Relaxed crystal structures

VCo3 (P63/mmc), relaxed in r2SCAN:
{"group": "P6_3/mmc", "cell": {"a": 4.978, "c": 12.137}, "sites": [["V", "2b", 0, 0, 0.25], ["V", "4f", "1/3", "2/3", 0.089], ["Co", "6h", 0.5042, 0.0084, 0.25], ["Co", "12k", 0.8336, 0.6672, 0.0826]]}

TaCo3 (I4/mmm), relaxed in r2SCAN:
{"group": "I4/mmm", "cell": {"a": 3.605, "c": 7.455}, "sites": [["Ta", "2a", 0, 0, 0], ["Co", "2b", 0, 0, 0.5], ["Co", "4d", 0, 0.5, 0.25]]}
